Relaxed structures from a DFT study of AlH adsorbed on Pt(111)

They can include metastable forms and reference structures, such as a clean host or a free molecule. Learned potentials proposed many of the starting structures, and made any amorphous part.

A slab (AlHPt76), relaxed in rev-vdW-DF2 with the first 38 atoms held:
78
Lattice="12.1874 0 0 -6.0937 10.5546 0 0 0 22.5" pbc="T T F"
Pt 0 0 6
Pt 4.811 0.555 6
Pt 9.622 1.111 6
Pt 2.245 1.667 6
Pt 7.056 2.222 6
Pt -0.321 2.777 6
Pt 4.49 3.333 6
Pt 9.301 3.889 6
Pt 1.924 4.444 6
Pt 6.735 5 6
Pt -0.641 5.555 6
Pt 4.169 6.111 6
Pt -3.207 6.666 6
Pt 1.604 7.222 6
Pt 6.414 7.777 6
Pt -0.962 8.333 6
Pt 3.849 8.888 6
Pt -3.528 9.444 6
Pt 1.283 9.999 6
Pt 3.207 0.37 8.283
Pt 8.018 0.926 8.283
Pt 0.641 1.481 8.283
Pt 5.452 2.037 8.283
Pt 10.263 2.592 8.283
Pt 2.886 3.148 8.283
Pt 7.697 3.703 8.283
Pt 0.321 4.259 8.283
Pt 5.132 4.814 8.283
Pt -2.245 5.37 8.283
Pt 2.566 5.925 8.283
Pt 7.377 6.481 8.283
Pt 0 7.036 8.283
Pt 4.811 7.592 8.283
Pt -2.566 8.147 8.283
Pt 2.245 8.703 8.283
Pt -5.132 9.258 8.283
Pt -0.321 9.814 8.283
Pt 4.49 10.369 8.283
Pt 1.606 0.183 10.543
Pt 6.42 0.742 10.539
Pt 11.23 1.292 10.539
Pt 3.856 1.858 10.541
Pt 8.662 2.407 10.542
Pt 1.289 2.966 10.539
Pt -1.285 4.072 10.539
Pt 0.967 5.739 10.542
Pt -1.608 6.85 10.541
Pt 0.646 8.513 10.538
Pt -1.925 9.629 10.539
Pt 2.894 10.175 10.541
Pt 6.1 3.528 10.552
Pt 3.54 4.636 10.553
Pt 8.333 5.187 10.552
Pt 5.777 6.295 10.582
Pt 3.219 7.399 10.553
Pt -4.175 7.958 10.552
Pt 5.458 9.063 10.552
Pt 0.003 0.022 12.839
Pt 4.823 0.56 12.831
Pt 9.63 1.122 12.832
Pt 2.253 1.677 12.831
Pt 7.067 2.219 12.838
Pt -0.312 2.788 12.829
Pt 4.496 3.328 12.839
Pt 9.322 3.895 12.838
Pt 1.926 4.447 12.838
Pt -0.631 5.563 12.832
Pt -3.184 6.677 12.839
Pt 1.601 7.236 12.838
Pt -0.952 8.346 12.832
Pt 3.848 8.909 12.84
Pt -3.51 9.459 12.838
Pt 1.288 10.005 12.833
Pt 6.778 4.961 12.909
Pt 4.124 6.112 12.908
Pt 6.446 7.843 12.906
Al 5.787 6.309 14.711
H 5.788 6.311 16.293

A slab (AlHPt76), relaxed in rev-vdW-DF2 with the first 38 atoms held:
78
Lattice="12.1874 0 0 -6.0937 10.5546 0 0 0 22.5" pbc="T T F"
Pt 0 0 6
Pt 4.811 0.555 6
Pt 9.622 1.111 6
Pt 2.245 1.667 6
Pt 7.056 2.222 6
Pt -0.321 2.777 6
Pt 4.49 3.333 6
Pt 9.301 3.889 6
Pt 1.924 4.444 6
Pt 6.735 5 6
Pt -0.641 5.555 6
Pt 4.169 6.111 6
Pt -3.207 6.666 6
Pt 1.604 7.222 6
Pt 6.414 7.777 6
Pt -0.962 8.333 6
Pt 3.849 8.888 6
Pt -3.528 9.444 6
Pt 1.283 9.999 6
Pt 3.207 0.37 8.283
Pt 8.018 0.926 8.283
Pt 0.641 1.481 8.283
Pt 5.452 2.037 8.283
Pt 10.263 2.592 8.283
Pt 2.886 3.148 8.283
Pt 7.697 3.703 8.283
Pt 0.321 4.259 8.283
Pt 5.132 4.814 8.283
Pt -2.245 5.37 8.283
Pt 2.566 5.925 8.283
Pt 7.377 6.481 8.283
Pt 0 7.036 8.283
Pt 4.811 7.592 8.283
Pt -2.566 8.147 8.283
Pt 2.245 8.703 8.283
Pt -5.132 9.258 8.283
Pt -0.321 9.814 8.283
Pt 4.49 10.369 8.283
Pt 1.609 0.188 10.543
Pt 6.417 0.739 10.537
Pt 11.236 1.309 10.546
Pt 3.845 1.851 10.543
Pt 8.667 2.411 10.543
Pt 6.09 3.516 10.54
Pt 3.518 4.628 10.546
Pt 8.345 5.179 10.543
Pt 5.77 6.294 10.538
Pt -1.593 6.837 10.545
Pt 3.204 7.405 10.543
Pt -4.163 7.956 10.539
Pt 0.647 8.51 10.544
Pt 5.457 9.078 10.539
Pt -1.918 9.62 10.54
Pt 2.894 10.19 10.54
Pt 1.282 2.969 10.572
Pt -1.27 4.074 10.573
Pt 0.962 5.73 10.572
Pt 0.008 0.004 12.833
Pt 4.822 0.565 12.829
Pt 9.632 1.117 12.834
Pt 2.265 1.66 12.848
Pt 7.063 2.228 12.829
Pt 4.503 3.343 12.835
Pt 9.293 3.896 12.848
Pt 6.743 5.011 12.829
Pt 4.182 6.119 12.835
Pt -3.203 6.678 12.835
Pt 1.617 7.247 12.848
Pt 6.422 7.784 12.829
Pt -0.958 8.343 12.836
Pt 3.858 8.895 12.83
Pt -3.521 9.45 12.832
Pt 1.289 10.012 12.83
Pt -0.328 2.744 12.924
Pt 1.976 4.458 12.921
Pt -0.66 5.602 12.921
Al 0.329 4.271 14.738
H 0.328 4.272 16.32
